Relaxed structures: amorphous Al51Bi35La14 oxide

A learned potential made each cell by melting and quenching, and DFT then relaxed it at 0 K.

A cell of the glass, with its volume free (Al20Bi14La6O60), relaxed in r2SCAN+rVV10:
100
Lattice="11.3171 0 0 0 11.3171 0 0 0 11.3171" pbc="T T T"
Al 10.937 2.169 0.083
O 4.062 3.559 0.124
O 7.104 8.398 0.089
O 1.071 3.31 0.431
O 5.108 5.738 0.368
O 1.572 8.594 0.376
O 11.036 0.426 0.488
Al 9.551 10.83 0.686
Al 5.443 2.545 0.79
Bi 9.195 7.169 0.764
Al 3.522 5.089 0.909
O 7.022 3.142 1.047
O 8.697 5.144 1.082
O 5.149 10.545 1.174
O 10.142 9.295 1.34
Al 0.311 8.399 1.645
O 8.453 0.293 1.772
O 11.083 6.733 1.775
O 10.512 2.533 1.889
O 5.489 7.656 1.883
Bi 3.121 9.024 1.859
O 2.778 11.188 2.073
O 4.76 1.989 2.303
Bi 6.533 5.739 2.438
Al 4.463 0.295 2.471
O 3.1 4.809 2.564
O 8.107 7.343 2.621
Bi 6.776 9.209 2.622
La 0.568 4.395 2.849
La 0.509 0.357 2.944
Bi 8.681 2.179 2.893
O 1.141 9.087 3.01
O 1.51 2.469 3.87
O 5.129 10.846 3.868
O 9.852 0.851 4.276
O 9.973 3.808 4.295
La 4.247 3.483 4.39
O 5.684 5.623 4.404
O 5.839 8.429 4.56
O 6.354 2.868 5.044
O 0.514 5.776 4.974
O 1.245 0.039 5.128
Bi 10.898 7.749 5.176
Al 5.068 9.859 5.291
Al 1.677 1.725 5.457
Al 5.773 6.902 5.563
Bi 8.398 0.481 5.746
O 3.384 1.763 5.824
O 8.86 9.716 5.755
Bi 10.539 4.286 6.217
O 3.624 10.029 6.275
O 1.06 8.718 6.43
Al 1.879 10.297 6.352
O 4.326 7.242 6.488
Al 6.803 3.437 6.59
O 7.185 7.384 6.573
O 0.737 2.622 6.676
Al 7.588 9.06 6.742
O 6.188 10.148 6.662
O 3.742 4.381 6.762
Bi 2.553 6.036 6.957
O 8.488 3.094 7.146
O 6.425 5.059 7.206
O 10.498 7.123 7.165
O 1.823 0.095 7.746
La 4.277 0.868 7.674
O 9.139 0.454 7.801
O 5.998 2.468 7.888
Al 0.4 8.101 8.117
Al 1.285 2.695 8.379
Bi 7.777 6.183 8.376
La 4.469 8.64 8.401
O 8.168 9.053 8.451
O 0.95 4.423 8.599
O 10.956 9.597 8.659
Al 9.432 10.314 8.691
O 2.131 8.75 8.843
Bi 7.935 2.099 9.007
O 3.008 2.59 8.962
O 3.33 6.423 8.957
La 4.799 4.527 9.05
O 6.089 7.009 9.432
O 0.61 7.082 9.591
O 6.014 10.244 9.613
O 0.56 1.8 9.736
Bi 1.35 10.642 9.701
O 7.335 4.268 9.777
O 3.573 11.017 9.823
Al 7.441 9.427 10.053
Al 2.335 7.457 10.28
O 8.836 10.505 10.391
Bi 0.313 5.159 10.45
O 9.486 2.923 10.675
O 5.381 1.438 10.772
Al 5.037 11.052 10.799
O 3.995 8.202 10.859
Bi 2.658 1.948 11.021
Al 8.161 3.924 11.315
O 2.228 5.88 11.295
Al 5.537 7.413 11.272

A cell of the glass, with its volume free (Al21Bi14La5O60), relaxed in r2SCAN+rVV10:
100
Lattice="11.1425 0 0 0 11.1425 0 0 0 11.1425" pbc="T T T"
O 9.246 3.556 0.095
O 2.396 6.091 0.094
Al 9.706 1.863 0.243
O 6.596 2.819 0.288
Bi 5.091 7.256 0.481
Bi 7.297 10.282 0.466
O 9.524 6.317 0.581
Al 2.897 1.425 0.654
O 4.153 2.897 0.713
Al 1.741 7.562 0.746
O 3.145 8.622 0.841
Bi 7.587 4.658 0.994
O 1.789 0.01 1.118
Al 5.565 1.94 1.551
O 1.89 2.722 1.59
O 4.166 0.739 1.756
O 6.789 0.689 1.908
O 9.717 1.383 1.927
Al 10.146 7.333 1.852
O 5.712 9.099 1.89
O 0.797 7.201 2.247
O 9.63 9.015 2.153
Bi 3.663 9.891 2.501
Bi 3.465 3.98 2.626
La 0.587 1.238 2.963
O 5.472 3.001 3.012
O 6.002 5.884 3.028
O 7.952 3.786 3.085
O 9.486 6.688 3.374
O 3.303 6.904 3.466
Bi 7.165 8.242 3.648
Al 1.617 6.586 3.711
La 7.909 1.27 3.777
O 1.415 4.866 3.936
O 1.232 10.424 3.979
Al 6.418 4.288 4.076
Al 4.776 6.414 4.205
La 10.382 9.077 4.336
O 2.891 2.703 4.374
Bi 9.549 4.759 4.384
O 7.113 10.247 4.681
O 9.865 0.283 4.767
O 0.315 2.476 4.963
O 4.807 4.837 4.978
O 0.908 7.442 5.047
O 5.46 7.797 5.083
O 3.574 9.917 5.115
Al 1.571 3.657 5.199
O 7.59 5.372 5.19
Bi 4.257 1.468 5.548
O 6.354 2.912 5.528
Al 1.988 10.478 5.541
O 8.522 8.085 5.605
O 8.919 2.708 5.723
Al 10.26 1.606 5.857
Al 4.391 8.774 6.128
Al 8.244 6.521 6.395
O 2.34 0.779 6.456
Al 5.224 4.147 6.598
O 9.782 5.653 6.603
Al 1.417 7.851 6.65
O 0.777 9.559 6.592
O 1.274 4.216 6.83
Bi 7.402 9.819 6.861
Al 7.628 2.685 6.956
O 3.119 7.918 6.954
O 4.041 2.879 7.098
O 7.585 0.868 7.335
O 5.209 9.795 7.322
O 10.641 1.01 7.474
Al 0.078 5.305 7.544
O 4.916 5.628 7.541
O 6.635 3.925 7.782
O 0.879 6.815 7.913
O 7.381 6.888 7.866
Al 11.055 10.435 7.879
O 9.392 10.154 8.333
O 8.809 2.682 8.443
La 1.694 2.025 8.488
Al 8.943 0.863 8.575
Al 6.425 5.545 8.603
La 3.14 6.168 8.837
O 10.77 4.658 9.128
O 1.058 10.616 9.167
Bi 4.116 10.06 9.272
Al 9.199 3.981 9.5
O 2.471 3.911 9.655
O 7.987 5.257 9.684
O 4.479 7.968 9.711
Bi 4.96 3.076 9.888
Bi 8.87 7.254 9.887
O 3.226 1.211 10.06
O 5.364 5.274 10.09
O 5.813 10.82 10.228
O 8.843 0.728 10.352
O 0.17 2.076 10.573
O 7.153 7.866 10.947
O 0.41 8.291 11.024
Bi 0.928 4.242 11.108
Bi 0.141 10.383 11.081

A cell of the glass, with its volume free (Al20Bi14La6O60), relaxed in r2SCAN+rVV10:
100
Lattice="11.347 0 0 0 11.347 0 0 0 11.347" pbc="T T T"
O 1.358 4.011 0.004
Al 1.343 10.582 0.116
O 10.134 3.05 0.172
O 7.84 8.236 0.355
O 2.841 9.783 0.426
O 4.052 1.488 0.901
O 0.69 7.036 1.051
La 3.099 7.586 1.091
Bi 11.001 5 1.19
O 8.791 5.809 1.172
O 5.267 8.464 1.167
O 8.837 0.518 1.319
O 3.459 4.607 1.431
O 0.123 10.216 1.391
Al 9.695 2.023 1.535
Bi 2.189 2.236 1.72
La 4.672 10.769 1.82
O 6.285 4.683 1.852
O 11.216 1.667 2.325
Al 7.942 4.7 2.272
O 8.846 3.194 2.529
Al 4.756 4.5 2.537
O 6.395 1.231 2.6
Bi 7.09 7.812 2.581
Al 0.335 0.047 2.696
Al 7.802 0.195 2.699
O 2.125 0.254 2.745
O 6.986 9.972 2.871
La 11.341 8.181 3.115
O 2.775 8.345 3.398
O 9.106 7.997 3.47
O 4.453 3.08 3.643
O 4.029 5.592 3.811
Al 5.501 1.67 4.028
O 8.06 5.201 3.952
O 8.741 0.6 4.14
O 11.309 10.521 4.19
O 4.668 0.122 4.293
O 5.472 8.022 4.345
Al 3.861 7.294 4.4
O 11.176 6.468 4.573
Al 3.592 4.16 4.816
Bi 8.797 2.801 4.866
La 2.609 10.605 4.875
O 1.967 3.548 5.073
O 10.742 1.694 5.233
Bi 9.105 6.457 5.21
Al 10.032 11.275 5.248
O 6.483 2.009 5.437
La 6.359 9.853 5.493
O 8.814 10.027 5.841
Al 0.879 2.342 5.879
O 2.969 7.054 5.885
O 9.987 4.536 6.148
O 2.006 1.03 6.334
O 4.473 4.166 6.29
Bi 0.83 5.364 6.539
O 4.104 9.597 6.501
O 1.4 9.358 6.805
O 7.466 5.101 7.027
Al 2.902 8.387 6.979
O 10.601 11.234 7.142
Al 6.674 1.651 7.155
Al 5.845 4.522 7.326
O 7.243 8.101 7.254
O 8.424 1.761 7.383
O 0.726 3.199 7.415
O 6.174 0 7.484
Bi 9.237 8.818 7.532
La 3.184 2.913 7.898
O 10.704 6.298 8.01
O 5.877 2.916 8.107
Bi 1.154 11.007 8.08
Al 9.302 0.527 8.221
Bi 9.174 4.656 8.253
O 2.45 5.131 8.282
O 5.26 5.921 8.289
Al 6.652 7.031 8.56
O 3.075 7.964 8.619
Bi 4.852 10.287 8.841
Al 3.605 6.328 8.861
O 8.582 10.365 8.859
O 3.968 0.944 9.218
O 7.961 6.243 9.485
O 5.897 8.203 9.616
O 10.11 0.895 9.73
Bi 0.397 7.17 9.859
O 0.449 9.957 10.04
Bi 0.22 2.482 10.077
O 3.875 3.471 10.105
O 9.884 8.094 10.243
Bi 5.282 1.951 10.566
O 10.416 5.638 10.603
O 3.334 6.193 10.593
Bi 9.622 10.249 10.913
O 5.898 10.62 10.908
Al 8.811 6.797 10.971
Al 3.022 4.576 11.116
Al 6.298 8.889 11.137
O 1.345 1.047 11.327

A cell of the glass, with its volume free (Al21Bi14La5O60), relaxed in r2SCAN+rVV10:
100
Lattice="11.3237 0 0 0 11.3237 0 0 0 11.3237" pbc="T T T"
O 8.136 0.018 0.177
Al 6.465 0.348 0.479
O 8.998 3.667 0.542
O 3.115 8.858 0.471
O 5.247 7.736 0.565
Al 9.751 0.312 0.745
O 5.058 10.609 0.657
Al 6.249 6.353 0.783
O 1.815 0.035 1.143
O 0.14 5.592 1.059
La 6.612 3.372 1.269
O 0.904 2.904 1.393
O 7.852 6.721 1.432
O 10.108 10.011 1.36
Bi 8.204 8.942 1.456
Al 3.902 8.075 1.915
Bi 0.826 9.484 1.992
O 6.505 1.099 2.088
O 3.561 3.666 2.115
O 9.973 1.323 2.217
O 5.583 5.415 2.175
O 2.863 6.563 2.176
Bi 3.72 0.077 2.302
Bi 10.09 3.543 2.328
Al 1.102 6.144 2.389
Al 2.03 3.097 2.732
Al 3.945 5.238 2.811
O 3.188 9.473 2.97
O 7.931 3.754 3.186
O 5.134 7.825 3.209
O 0.278 7.367 3.319
O 1.369 4.688 3.405
O 8.832 8.26 3.489
Al 10.254 0.355 3.699
Al 6.909 0.474 3.674
O 0.221 10.502 3.707
O 2.089 1.844 3.905
La 7.178 6.462 3.896
O 5.609 10.655 4.004
O 8.548 11.194 3.962
Al 10.154 7.443 4.332
Al 5.071 9.029 4.497
O 3.659 5.212 4.609
O 6.648 1.805 4.821
Al 7.499 3.358 4.849
O 9.401 5.983 4.922
O 10.81 1.432 5.04
Al 1.91 5 5.077
O 6.373 4.624 5.276
Al 1.187 1.934 5.395
O 6.503 8.272 5.412
Bi 1.5 8.454 5.469
O 10.473 8.5 5.728
O 3.843 8.952 5.794
Bi 8.439 9.593 5.76
O 8.85 3.245 5.904
O 1.192 3.649 5.91
O 1.236 6.359 5.912
Al 4.776 4.783 5.958
Bi 5.132 1.195 6.316
Al 9.725 1.828 6.412
O 4.134 3.248 6.503
O 1.869 1.142 6.819
O 8.921 0.346 6.87
La 10.337 5.052 6.933
O 6.151 10.661 7.133
O 4.864 5.963 7.226
La 5.297 8.207 7.542
O 1.37 8.963 7.543
O 10.657 2.574 7.694
Bi 2.788 10.697 7.826
O 6.362 1.987 7.968
Bi 2.596 2.973 8.108
O 8.294 9.229 8.094
Bi 7.57 0.024 8.543
O 10.326 6.789 8.516
O 3.91 1.213 8.555
Bi 6.439 4.912 8.753
Bi 10.838 8.792 8.754
O 8.777 4.549 8.93
O 6.877 6.994 8.971
Al 5.182 2.146 9.336
O 4.425 3.711 9.395
O 3.77 8.937 9.381
Al 7.666 8.425 9.531
Bi 9.723 2.685 9.621
O 1.767 10.667 9.78
O 11.258 4.133 9.94
O 6.343 9.493 9.976
O 2.026 2.154 10.284
Al 2.227 8.977 10.309
O 0.752 8.087 10.357
La 9.706 5.949 10.734
O 10.869 0.807 10.841
O 6.014 1.705 10.79
O 8.9 8.262 10.751
Al 1.294 0.691 10.889
O 6.486 5.082 10.939
Al 4.822 9.164 10.879
Bi 1.685 4.115 11.148

A cell of the glass, with its volume free (Al20Bi14La6O60), relaxed in r2SCAN+rVV10:
100
Lattice="11.3475 0 0 0 11.3475 0 0 0 11.3475" pbc="T T T"
O 6.119 4.547 0.031
Al 10.903 6.909 0.004
O 1.209 2.369 0.137
Al 1.709 9.398 0.056
O 9.764 5.473 0.21
Al 4.376 7.73 0.211
O 2.968 10.661 0.499
O 9.151 10.706 0.495
Bi 7.51 6.396 0.722
O 2.683 7.964 0.692
O 4.261 2.788 0.769
Bi 10.861 0.764 1.043
O 9.501 2.597 1.057
Al 4.686 4.724 1.126
O 2.887 4.921 1.085
Bi 6.246 10.446 1.095
Al 9.034 9.084 1.189
Al 1.764 3.526 1.29
Al 1.911 6.457 1.3
O 7.34 8.629 1.335
O 5.087 6.572 1.363
O 0.519 9.902 1.383
Al 10.048 4.27 1.462
O 0.23 7.082 1.644
Bi 7.504 2.767 1.956
O 0.348 4.297 2.025
Al 3.507 10.719 2.148
O 4.729 9.451 2.348
O 4.638 0.709 2.451
Al 4.139 2.411 2.575
O 2.389 2.676 2.713
O 8.672 4.487 2.67
O 5.19 4.026 2.757
O 9.447 8.486 2.801
O 2.453 6.671 3.049
Al 10.986 7.668 3.139
Al 0.705 10.198 3.118
O 2.316 10.801 3.383
O 11.03 0.259 3.479
O 7.58 1.611 3.666
La 4.657 7.569 3.814
O 7.032 7.204 3.988
Al 8.09 8.622 4.014
O 0.458 8.826 4.147
Bi 1.54 5.106 4.174
O 7.528 10.245 4.221
O 10.847 6.333 4.288
O 4.332 2.366 4.464
Al 5.061 3.953 4.563
La 5.571 0.195 4.691
La 1.704 1.421 4.664
O 3.997 5.265 5.019
La 8.392 5.493 4.992
La 9.226 0.626 5.11
O 4.514 9.508 5.214
O 6.5 4.016 5.531
O 9.073 8.297 5.489
O 8.988 2.972 5.957
O 1.771 6.356 6.001
O 1.54 3.433 6.064
O 3.231 0.474 6.165
O 11.216 1.275 6.161
Bi 11.204 7.46 6.172
Al 3.387 5.896 6.561
O 6.745 1.293 6.655
Al 7.385 2.996 6.688
O 10.111 5.662 6.718
Bi 3.226 9.825 6.83
O 4.223 7.385 6.926
Al 8.571 9.032 7
Bi 11.056 3.101 7.192
O 6.869 9.456 7.224
O 7.307 6.579 7.258
O 9.123 10.668 7.446
Bi 3.234 2.634 7.579
O 3.491 4.783 7.889
O 9.463 8.087 8.217
O 7.49 3.796 8.26
Bi 6.761 11.322 8.348
Bi 5.807 7.841 8.351
O 4.701 10.449 8.369
O 1.366 2.442 8.622
Bi 8.846 5.964 8.618
Bi 5.689 4.721 9.214
O 4.881 2.768 9.279
Bi 2.112 7.151 9.366
O 2.642 9.357 9.728
La 10.124 9.867 9.657
O 3.128 0.904 9.851
Al 1.47 1.433 10.05
O 7.191 6.73 10.002
O 4.099 6.765 10.079
Al 3.973 10.542 10.17
O 0.262 0.176 10.254
O 0.457 8.389 10.427
O 5.429 0.364 10.68
Al 4.449 1.821 10.673
O 1.109 6.015 10.905
O 5.157 9.214 10.958
O 9.483 8.013 11.254

A cell of the glass, with its volume free (Al20Bi14La6O60), relaxed in r2SCAN+rVV10:
100
Lattice="11.4309 0 0 0 11.4309 0 0 0 11.4309" pbc="T T T"
Al 10.95 1.057 0.441
O 2.193 6.475 0.571
O 4.733 5.283 0.657
Al 0.482 6.852 0.737
O 6.922 7.144 0.749
O 4.274 11.328 0.673
O 1.103 0.439 0.817
O 7.472 4.19 0.994
O 11.325 5.195 1.147
Al 5.563 8.22 1.075
O 6.32 9.862 1.144
Al 6.391 5.535 1.165
Bi 9.038 10.021 1.55
O 10.407 2.16 1.695
Bi 1.829 4.354 1.828
O 2.844 2.278 2.05
O 0.122 7.78 2.213
O 2.088 10.018 2.326
O 4.482 7.771 2.398
O 10.749 10.622 2.506
Al 0.49 9.372 2.788
O 8.105 11.408 2.817
Bi 1.71 0.803 2.999
O 6.373 5.471 2.956
Bi 7.038 3.424 3.074
Bi 5.878 11.238 3.176
Al 10.241 2.679 3.373
O 8.972 3.867 3.524
Bi 4.324 6.005 3.558
O 0.35 3.403 3.834
O 3.566 0.159 4.18
Bi 0.178 6.231 4.226
O 5.802 9.424 4.168
La 3.237 9.111 4.3
O 2.224 6.839 4.44
Al 8.734 0.013 4.494
O 0.769 9.355 4.502
O 9.838 1.395 4.64
O 7.139 0.504 5.11
O 2.708 2.719 5.055
O 6.464 3.992 5.21
O 9.18 9.942 5.213
O 4.724 7.158 5.336
Al 1.163 3.385 5.449
Al 3.375 1.227 5.587
O 10.497 7.272 5.727
O 0.877 5.028 6.075
Bi 6.255 8.426 6.133
O 4.949 1.723 6.191
Bi 10.939 9.291 6.185
Al 10.108 1.907 6.367
Al 5.243 3.445 6.399
O 0.376 2.222 6.478
O 9.329 3.439 6.541
Al 7.753 4.102 6.455
Al 6.177 0.514 6.561
O 2.625 8.917 6.552
O 5.315 10.394 6.663
O 2.627 0.32 6.878
O 4.004 4.445 7.065
La 2.728 6.63 7.095
O 7.983 5.647 7.272
O 9.958 0.646 7.599
O 6.554 3.409 7.605
La 10.474 5.594 7.721
O 4.796 8.043 7.956
Bi 3.551 10.107 7.977
O 6.922 0.882 8.076
O 0.658 7.349 8.173
La 0.968 0.926 8.413
O 2.041 3.135 8.726
Al 3.586 3.988 8.736
O 9.777 8.981 8.925
Bi 6.955 5.239 9.115
Al 6.504 2.23 9.241
O 7.138 7.624 9.17
La 8.607 11.158 9.155
Al 0.085 8.564 9.309
O 1.026 10.063 9.302
O 4.838 2.949 9.428
O 3.455 5.618 9.438
Al 5.591 8.329 9.498
O 11.188 4.629 9.628
O 7.886 3.283 9.73
O 6.009 9.984 9.826
Al 0.956 3.492 10.045
O 8.91 5.846 9.995
O 2.793 0.731 10.108
O 11.265 2.096 10.444
Bi 8.727 7.829 10.567
O 6.48 1.067 10.701
O 11.218 7.817 10.889
O 4.61 7.855 10.941
Al 3.663 6.252 11.073
Al 5.792 10.985 11.232
O 2.136 3.626 11.326
La 9.541 3.906 11.334
Bi 3.922 2.075 11.412
Bi 2.365 10.405 11.363
O 9.621 11.371 11.383
